Relaxed surfaces of Cu15Te8 (P3m1)

Miller indices refer to the conventional cell with roughly a = 8.2 Å, c = 7.1 Å. A slab's termination, or an adsorbate's site, needn't be the most stable one. Unless it was free, the lattice is the bulk crystal's, which may come from another functional.

A (0001) slab (30 Cu and 16 Te atoms), relaxed in PBEsol with the first 16 atoms held:
46
Lattice="8.217 0 0 -4.1085 7.1161 0 0 0 26.7489" pbc="T T F"
Cu 0 2.129 11.028
Cu -2.265 6.051 11.028
Cu 2.265 6.051 11.028
Te 0 4.744 11.642
Te 2.248 1.298 11.924
Te 5.968 1.298 11.924
Te 4.108 4.52 11.924
Cu 0 0 12.46
Cu 0 4.744 14.289
Te 4.108 0.212 14.841
Te 2.238 3.452 14.841
Te 5.979 3.452 14.841
Te 0 0 15.112
Cu 0 2.632 15.758
Cu -1.829 5.8 15.758
Cu 1.829 5.8 15.758
Te 4.108 0.21 7.659
Te 2.236 3.453 7.659
Te 5.981 3.453 7.659
Cu 0 4.744 7.753
Te 0 0 7.933
Cu 0 2.497 8.565
Cu -1.946 5.868 8.565
Cu 1.946 5.868 8.565
Cu 1.927 1.113 9.363
Cu 6.29 1.113 9.363
Cu 4.108 2.372 9.444
Cu 4.108 4.891 9.363
Cu -1.987 3.597 10.291
Cu 1.987 3.597 10.291
Cu 0 7.038 10.291
Cu 1.905 1.1 16.528
Cu 6.312 1.1 16.528
Cu 4.108 4.916 16.528
Cu 4.108 2.372 16.636
Cu -2.01 3.584 17.453
Cu 2.01 3.584 17.453
Cu 0 7.065 17.453
Cu 0 2.242 18.208
Cu -2.167 5.995 18.208
Cu 2.167 5.995 18.208
Te 0 4.744 18.788
Cu 0 0 19.087
Te 2.244 1.295 19.108
Te 5.973 1.295 19.108
Te 4.108 4.525 19.108

A (10-10) slab (30 Cu and 16 Te atoms), relaxed in PBEsol with the first 19 atoms held:
46
Lattice="7.1587 0 0 0 8.217 0 0 0 28.2494" pbc="T T F"
Cu 4.06 4.108 11.472
Cu 1.849 0 11.631
Te 6.362 0 11.631
Te 6.643 4.108 11.856
Cu 5.031 1.992 12.781
Cu 5.031 6.225 12.781
Te 2.402 2.238 12.923
Te 2.402 5.979 12.923
Cu 3.318 0 13.744
Cu 4.184 4.108 14.003
Cu 5.747 0 14.246
Te 6.643 2.248 15.077
Te 6.643 5.968 15.077
Cu 4.06 1.916 15.269
Cu 4.06 6.301 15.269
Te 2.402 4.108 16.163
Cu 0.021 0 16.375
Te 2.673 0 16.375
Cu 5.031 4.108 16.447
Te 6.456 1.965 7.78
Te 6.456 6.252 7.78
Cu 5.109 4.108 7.985
Cu 3.981 2.016 8.413
Cu 3.981 6.201 8.413
Te 2.455 0 8.978
Cu 0.122 4.108 9.239
Te 2.726 4.108 9.199
Cu 5.22 0 9.256
Cu 5.89 2.252 10.28
Cu 5.89 5.965 10.28
Cu 3.507 1.617 10.749
Cu 3.507 6.6 10.749
Cu 4.921 0 17.409
Cu 6.205 2.093 17.519
Cu 6.205 6.124 17.519
Cu 3.44 2.275 17.736
Cu 3.44 5.942 17.736
Cu 1.926 4.108 18.737
Te 6.544 4.108 19.01
Cu 3.156 0 19.083
Te 6.865 0 19.146
Cu 5.013 1.716 19.607
Cu 5.013 6.501 19.607
Cu 4.164 4.108 19.709
Te 2.633 2.13 20.37
Te 2.633 6.087 20.37

A (10-10) slab (45 Cu and 24 Te atoms), relaxed in PBEsol with the first 20 atoms held:
69
Lattice="7.1587 0 0 0 8.217 0 0 0 35.3654" pbc="T T F"
Te 6.643 2.248 15.077
Te 6.643 5.968 15.077
Cu 4.06 1.916 15.269
Cu 4.06 6.301 15.269
Te 2.402 4.108 16.163
Cu 0.021 0 16.375
Te 2.673 0 16.375
Cu 5.031 4.108 16.447
Cu 5.747 1.844 17.44
Cu 5.747 6.373 17.44
Cu 3.318 2.279 17.691
Cu 3.318 5.938 17.691
Cu 4.06 0 18.588
Cu 1.849 4.108 18.747
Te 6.362 4.108 18.747
Te 6.643 0 18.972
Cu 5.031 2.117 19.897
Cu 5.031 6.1 19.897
Te 2.402 1.87 20.039
Te 2.402 6.347 20.039
Te 6.363 1.969 7.783
Te 6.363 6.248 7.783
Cu 5.016 4.108 8.049
Cu 3.893 2.012 8.519
Cu 3.893 6.205 8.519
Te 2.378 0 9.014
Cu 5.218 0 9.246
Cu 0.063 4.108 9.223
Te 2.637 4.108 9.191
Cu 5.864 2.268 10.29
Cu 5.864 5.949 10.29
Cu 3.64 1.347 10.889
Cu 3.64 6.87 10.889
Cu 3.988 4.108 11.406
Cu 1.715 0 11.633
Te 6.327 0 11.664
Te 6.634 4.108 11.863
Cu 5.087 2.043 12.829
Cu 5.087 6.174 12.829
Te 2.404 2.267 12.907
Te 2.404 5.95 12.907
Cu 3.334 0 13.661
Cu 4.151 4.108 13.987
Cu 5.73 0 14.28
Cu 3.328 4.108 20.837
Cu 4.147 0 21.14
Cu 5.722 4.108 21.381
Te 6.709 1.837 22.125
Te 6.709 6.38 22.125
Cu 4.134 2.238 22.457
Cu 4.134 5.978 22.457
Te 2.503 0 23.361
Te 2.516 4.108 23.423
Cu 5.118 0 23.531
Cu 7.087 4.108 23.481
Cu 4.796 4.108 24.431
Cu 6.11 2.044 24.557
Cu 6.11 6.173 24.557
Cu 3.348 1.903 24.879
Cu 3.348 6.314 24.879
Cu 1.93 0 25.933
Te 6.504 0 26.017
Cu 3.114 4.108 26.194
Te 6.805 4.108 26.193
Cu 4.994 2.381 26.701
Cu 4.994 5.835 26.701
Cu 4.191 0 26.961
Te 2.629 1.988 27.514
Te 2.629 6.229 27.514

A (10-11) slab (45 Cu and 24 Te atoms), relaxed in PBEsol with the first 32 atoms held:
69
Lattice="8.217 0 0 4.1085 10.0939 0 0 0 29.3357" pbc="T T F"
Cu 6.1 6.162 11.632
Cu 10.334 6.162 11.632
Te 4.108 7.917 11.754
Cu 8.217 4.7 11.902
Te 8.217 7.958 12.112
Te 8.217 1.913 12.177
Te 4.108 1.956 12.518
Cu 2.192 3.719 12.712
Cu 6.024 3.719 12.712
Cu 4.108 5.637 13.176
Cu 4.108 9.794 13.62
Cu 1.829 1.486 13.907
Cu 6.388 1.486 13.907
Cu 8.217 3.577 14.232
Te 6.357 5.687 14.397
Te 10.077 5.687 14.397
Te 6.347 9.274 14.926
Te 10.087 9.274 14.926
Cu 4.108 1.38 15.065
Cu 2.265 3.386 15.441
Cu 5.952 3.386 15.441
Cu 4.108 5.152 15.696
Cu 4.108 9.346 16.154
Cu 1.992 1.145 16.678
Cu 6.225 1.145 16.678
Te 8.217 2.9 16.801
Cu 8.217 9.777 16.949
Te 4.108 2.941 17.159
Te 8.217 6.991 17.224
Te 4.108 7.033 17.565
Cu 6.024 8.796 17.758
Cu 10.409 8.796 17.758
Te 4.108 7.064 7.128
Te 8.217 7.147 7.318
Cu 6.031 8.616 7.798
Cu 10.403 8.616 7.798
Cu 8.217 9.474 8.378
Cu 6.156 6.408 8.705
Cu 10.278 6.408 8.705
Cu 4.108 5.232 8.974
Te 2.007 0.649 9.16
Te 6.21 0.649 9.16
Cu 4.108 8.992 9.343
Te 1.87 4.191 9.863
Te 6.347 4.191 9.863
Cu 8.217 6.406 10.02
Cu 6.365 8.429 10.387
Cu 10.069 8.429 10.387
Cu 4.108 0.105 10.742
Cu 4.108 4.213 11.163
Cu 8.217 0.669 18.177
Cu 8.217 4.696 18.627
Cu 6.327 6.498 18.97
Cu 10.107 6.498 18.97
Cu 4.108 4.787 19.118
Cu 8.217 8.655 19.25
Te 2.244 0.664 19.484
Te 5.973 0.664 19.484
Cu 4.108 7.037 20.109
Cu 4.108 9.642 20.342
Te 1.965 4.236 20.366
Te 6.252 4.236 20.366
Cu 8.217 6.104 20.599
Cu 6.23 8.565 20.712
Cu 10.204 8.565 20.712
Cu 6.012 6.385 21.655
Cu 10.422 6.385 21.655
Te 8.217 7.978 22.245
Te 4.108 7.983 22.443

A (10-12) slab (60 Cu and 32 Te atoms), relaxed in PBEsol with the first 46 atoms held:
92
Lattice="8.217 0 0 0 15.9312 0 0 0 28.904" pbc="T T F"
Cu 1.916 6.029 11.407
Cu 6.301 6.029 11.407
Cu 4.108 12.8 11.494
Cu 2.279 3.532 11.833
Cu 5.938 3.532 11.833
Te 0 10.314 11.829
Te 1.87 1.023 12.07
Te 6.347 1.023 12.07
Te 4.108 10.24 12.181
Cu 0 7.702 12.455
Cu 4.108 5.413 12.804
Cu 0 3.065 12.898
Cu 4.108 0.702 13.257
Te 0 14.06 13.525
Te 2.248 7.362 13.629
Te 5.968 7.362 13.629
Cu 1.844 4.848 13.89
Cu 6.373 4.848 13.89
Te 4.108 13.992 13.863
Cu 0 0.859 14.147
Cu 0 11.503 14.193
Cu 2.117 2.331 14.354
Cu 6.1 2.331 14.354
Cu 2.192 15.603 14.604
Cu 6.024 15.603 14.604
Cu 0 6.443 14.691
Te 4.108 3.956 15.026
Cu 1.829 13.106 15.031
Cu 6.388 13.106 15.031
Te 2.238 10.597 15.267
Te 5.979 10.597 15.267
Te 0 3.883 15.379
Cu 4.108 1.344 15.653
Cu 0 14.987 16.002
Cu 4.108 12.639 16.096
Cu 0 10.276 16.454
Te 4.108 7.703 16.723
Te 1.86 1.004 16.826
Te 6.357 1.004 16.826
Te 0 7.635 17.06
Cu 2.265 14.422 17.088
Cu 5.952 14.422 17.088
Cu 4.108 10.433 17.345
Cu 4.108 5.146 17.391
Cu 1.992 11.905 17.552
Cu 6.225 11.905 17.552
Te 0 10.919 7.166
Te 4.108 10.94 7.382
Cu 0 8.59 8.318
Cu 1.926 12.186 8.281
Cu 6.291 12.186 8.281
Cu 2.038 9.802 8.471
Cu 6.179 9.802 8.471
Te 2.236 7.325 8.844
Te 5.981 7.325 8.844
Cu 4.108 12.909 9.026
Cu 4.108 9.432 9.705
Cu 0 12.082 9.858
Cu 0 6.952 10.089
Te 2.006 13.813 10.214
Te 6.211 13.813 10.214
Te 4.108 4.477 10.297
Te 0 4.399 10.693
Cu 2.251 11.231 10.69
Cu 5.966 11.231 10.69
Cu 4.108 7.239 10.967
Cu 1.978 8.69 11.106
Cu 6.239 8.69 11.106
Cu 4.108 2.098 11.32
Cu 4.108 15.865 17.587
Cu 1.887 9.272 17.954
Cu 6.33 9.272 17.954
Te 0 13.531 18.164
Cu 2.251 6.752 18.299
Cu 5.965 6.752 18.299
Cu 0 5.289 18.601
Te 4.108 13.486 18.608
Cu 0 10.998 18.839
Te 2.181 4.076 18.85
Te 6.036 4.076 18.85
Cu 4.108 8.594 19.226
Cu 0 7.508 19.525
Cu 4.108 5.638 19.783
Te 2.255 10.702 20.112
Te 5.962 10.702 20.112
Cu 1.73 5.862 20.6
Cu 6.487 5.862 20.6
Cu 2.099 8.273 20.698
Cu 6.118 8.273 20.698
Cu 0 9.571 20.833
Te 4.108 7.143 21.747
Te 0 7.131 22.057

A (01-12) slab (60 Cu and 32 Te atoms), relaxed in PBEsol with the first 48 atoms held:
92
Lattice="8.217 0 0 0 15.9312 0 0 0 29.8718" pbc="T T F"
Te 4.108 14.879 11.399
Te 4.108 4.106 12.07
Te 0 4.418 12.216
Cu 2.279 5.883 12.202
Cu 5.938 5.883 12.202
Cu 0 7.017 12.461
Cu 2.117 8.624 12.74
Cu 6.1 8.624 12.74
Cu 4.108 10.254 12.722
Cu 4.108 12.8 13.045
Te 1.86 11.399 13.149
Te 6.357 11.399 13.149
Te 2.238 1.212 13.525
Te 5.979 1.212 13.525
Cu 0 15.741 13.612
Cu 0 2.357 13.975
Cu 1.916 4.053 13.952
Cu 6.301 4.053 13.952
Cu 4.108 5.542 14.29
Te 4.108 8.194 14.446
Cu 1.844 6.75 14.484
Cu 6.373 6.75 14.484
Cu 4.108 2.978 14.632
Te 0 8.521 14.596
Te 0 13.68 15.267
Te 4.108 13.992 15.414
Cu 1.829 15.457 15.399
Cu 6.388 15.457 15.399
Cu 4.108 0.66 15.659
Cu 1.992 2.267 15.938
Cu 6.225 2.267 15.938
Cu 0 3.897 15.92
Cu 0 6.443 16.242
Te 2.248 5.042 16.346
Te 5.968 5.042 16.346
Te 1.87 10.786 16.723
Te 6.347 10.786 16.723
Cu 4.108 9.384 16.81
Cu 2.192 13.627 17.15
Cu 6.024 13.627 17.15
Cu 4.108 11.931 17.173
Cu 0 15.116 17.488
Te 0 1.837 17.643
Cu 2.265 0.393 17.682
Cu 5.952 0.393 17.682
Te 4.108 2.164 17.794
Cu 0 12.552 17.83
Te 4.108 7.323 18.465
Te 2.03 14.395 7.207
Te 6.187 14.395 7.207
Cu 0 12.892 7.721
Te 4.108 10.717 8.603
Cu 4.108 13.639 8.599
Cu 0 15.179 8.629
Te 0 10.619 8.869
Cu 2.038 12.288 8.959
Cu 6.179 12.288 8.959
Cu 2.174 14.798 9.683
Cu 6.043 14.798 9.683
Te 1.861 7.637 10.302
Te 6.356 7.637 10.302
Cu 4.108 8.944 10.494
Cu 2.128 10.434 10.698
Cu 6.089 10.434 10.698
Cu 4.108 12.092 10.683
Cu 4.108 6.542 10.861
Cu 0 11.931 11.12
Te 0 14.797 11.208
Cu 0 9.359 11.534
Cu 2.075 13.236 11.507
Cu 6.142 13.236 11.507
Te 0 7.607 18.577
Cu 2.774 9.606 18.826
Cu 5.443 9.606 18.826
Cu 0 10.197 18.853
Cu 4.108 15.784 19.09
Cu 2.016 11.936 19.191
Cu 6.201 11.936 19.191
Cu 4.108 13.371 19.222
Te 1.853 14.618 19.58
Te 6.364 14.618 19.58
Cu 2.08 7.531 20.007
Cu 6.137 7.531 20.007
Cu 4.108 8.68 20.92
Te 4.108 11.397 20.87
Cu 1.953 10.025 21.098
Cu 6.264 10.025 21.098
Te 0 11.686 21.083
Cu 0 7.174 21.184
Cu 0 9.358 22.313
Te 2.092 7.84 22.541
Te 6.125 7.84 22.541

A (01-11) slab (45 Cu and 24 Te atoms), relaxed in PBEsol with the first 40 atoms held:
69
Lattice="8.217 0 0 -4.1085 10.0939 0 0 0 30.8632" pbc="T T F"
Cu 4.108 8.696 11.531
Cu -1.916 7.176 11.682
Cu 1.916 7.176 11.682
Te 2.238 4.347 12.177
Te 5.979 4.347 12.177
Cu 0 5.575 12.241
Cu 0 3.044 12.704
Cu 4.108 6.373 12.668
Cu 4.108 0.075 13.097
Cu 0 7.652 13.597
Te -2.248 8.873 13.639
Te 2.248 8.873 13.639
Cu -1.992 6.111 14.131
Cu 1.992 6.111 14.131
Cu 4.108 4.499 14.375
Cu 1.829 3.341 14.488
Cu 6.388 3.341 14.488
Te 0 1.614 14.926
Te 4.108 1.956 14.966
Te 0 6.244 15.885
Te 4.108 6.602 15.924
Cu 2.265 4.887 16.379
Cu 5.952 4.887 16.379
Cu 0 3.679 16.578
Cu 2.192 2.16 16.729
Cu 6.024 2.16 16.729
Te -2.238 9.424 17.224
Te 2.238 9.424 17.224
Cu 4.108 0.558 17.288
Cu 0 1.356 17.715
Cu 0 8.121 17.751
Cu 4.108 5.152 18.144
Cu 4.108 2.635 18.644
Te 1.86 3.857 18.686
Te 6.357 3.857 18.686
Cu 2.117 1.094 19.178
Cu 6.1 1.094 19.178
Cu 4.108 9.576 19.422
Cu -1.829 8.418 19.535
Cu 1.829 8.418 19.535
Te -2.094 9.667 7.022
Te 2.094 9.667 7.022
Cu 4.108 8.435 8.032
Cu 0 0.797 8.137
Cu 0 9.388 8.53
Cu 2.185 0.783 9.218
Cu 6.032 0.783 9.218
Cu -2.082 8.308 9.428
Cu 2.082 8.308 9.428
Te 0 6.704 9.755
Te 4.108 6.687 9.87
Te 0 1.373 10.674
Te 4.108 1.52 10.736
Cu 0 8.856 11.015
Cu 2.057 0.041 11.516
Cu 6.16 0.041 11.516
Te 0 6.662 20.076
Te 4.108 6.956 20.118
Te 4.108 1.254 20.922
Te 0 1.566 21.001
Cu -2.149 10.029 21.48
Cu 2.149 10.029 21.48
Cu -1.996 7.282 21.613
Cu 1.996 7.282 21.613
Cu 0 8.803 21.814
Cu 4.108 7.462 22.756
Cu 4.108 9.908 22.898
Te -2.009 8.628 23.726
Te 2.009 8.628 23.726

A (01-11) slab (60 Cu and 32 Te atoms), relaxed in PBEsol with the first 37 atoms held:
92
Lattice="8.217 0 0 -4.1085 10.0939 0 0 0 35.91" pbc="T T F"
Cu -1.992 6.111 14.131
Cu 1.992 6.111 14.131
Cu 4.108 4.499 14.375
Cu 1.829 3.341 14.488
Cu 6.388 3.341 14.488
Te 0 1.614 14.926
Te 4.108 1.956 14.966
Te 0 6.244 15.885
Te 4.108 6.602 15.924
Cu 2.265 4.887 16.379
Cu 5.952 4.887 16.379
Cu 0 3.679 16.578
Cu 2.192 2.16 16.729
Cu 6.024 2.16 16.729
Te -2.238 9.424 17.224
Te 2.238 9.424 17.224
Cu 4.108 0.558 17.288
Cu 0 1.356 17.715
Cu 0 8.121 17.751
Cu 4.108 5.152 18.144
Cu 4.108 2.635 18.644
Te 1.86 3.857 18.686
Te 6.357 3.857 18.686
Cu 2.117 1.094 19.178
Cu 6.1 1.094 19.178
Cu 4.108 9.576 19.422
Cu -1.829 8.418 19.535
Cu 1.829 8.418 19.535
Te 0 6.691 19.973
Te 4.108 7.033 20.013
Te 4.108 1.228 20.932
Te 0 1.585 20.971
Cu -2.265 9.964 21.426
Cu 2.265 9.964 21.426
Cu 0 8.756 21.624
Cu -2.192 7.237 21.776
Cu 2.192 7.237 21.776
Te -2.089 9.731 7.071
Te 2.089 9.731 7.071
Cu 4.108 8.488 8.06
Cu 0 0.849 8.182
Cu 0 9.458 8.591
Cu 2.167 0.815 9.289
Cu 6.05 0.815 9.289
Cu -2.081 8.343 9.456
Cu 2.081 8.343 9.456
Te 0 6.741 9.727
Te 4.108 6.732 9.893
Te 0 1.377 10.74
Te 4.108 1.514 10.802
Cu 0 8.856 11.069
Cu 2.058 0.026 11.579
Cu 6.159 0.026 11.579
Cu 4.108 8.712 11.606
Cu -1.899 7.172 11.689
Cu 1.899 7.172 11.689
Cu 0 5.547 12.142
Te 2.253 4.359 12.167
Te 5.964 4.359 12.167
Cu 0 3.085 12.734
Cu 4.108 6.377 12.681
Cu 4.108 0.105 13.159
Cu 0 7.64 13.484
Te -2.27 8.854 13.709
Te 2.27 8.854 13.709
Te 1.825 4.45 22.318
Te 6.392 4.45 22.318
Cu 4.108 5.617 22.536
Cu 4.108 3.039 22.711
Cu 0 6.467 22.78
Cu 0 0.188 23.197
Cu 4.108 7.805 23.688
Te -1.845 8.99 23.744
Te 1.845 8.99 23.744
Cu -2.052 6.344 24.247
Cu 2.052 6.344 24.247
Cu 0 4.567 24.51
Cu 2.83 4.013 24.609
Cu 5.387 4.013 24.609
Te 4.108 1.739 25.042
Te 0 2.014 25.059
Te 4.108 6.412 25.972
Te 0 6.728 26.102
Cu 2.081 2.451 26.415
Cu 6.136 2.451 26.415
Cu -1.953 5.15 26.616
Cu 1.953 5.15 26.616
Cu 4.108 3.852 26.911
Cu 0 2.488 27.65
Cu 0 4.923 27.994
Te 2.091 3.568 28.709
Te 6.126 3.568 28.709
